Relaxed structures from a DFT study of gaseous InH(OH)2; name: hydridodihydroxoindium

They can include metastable forms and fragments. An ion may have rearranged or come apart. Learned potentials proposed many of the starting structures.

The neutral form of InH(OH)2 (3 H, 1 In and 2 O atoms, singlet), relaxed in ωB97X-D3(BJ):
6
pbc="F F F"
In 0.026 0.279 -0.539
H 0.45 1.274 -1.836
O 0.882 0.181 1.248
H 1.624 0.776 1.381
O -1.454 -1.025 -0.548
H -1.528 -1.485 0.293

The cation of InH(OH)2 (3 H, 1 In and 2 O atoms, charge +1, doublet), relaxed in ωB97X-D3(BJ):
6
pbc="F F F"
In -1.179 0.634 -0.535
H 1.6 1.565 0.103
O 0.967 0.836 0.09
H 1.393 0.035 0.428
O -1.004 -1.248 0.007
H -1.775 -1.822 -0.093

The anion of InH(OH)2 (3 H, 1 In and 2 O atoms, charge -1, doublet), relaxed in ωB97X-D3(BJ):
6
pbc="F F F"
In 0.48 -0.105 -0.715
H 0.305 1.116 -2.011
O 0.648 0.802 1.167
H 1.405 0.428 1.625
O -1.34 -1.094 -0.507
H -1.497 -1.147 0.441
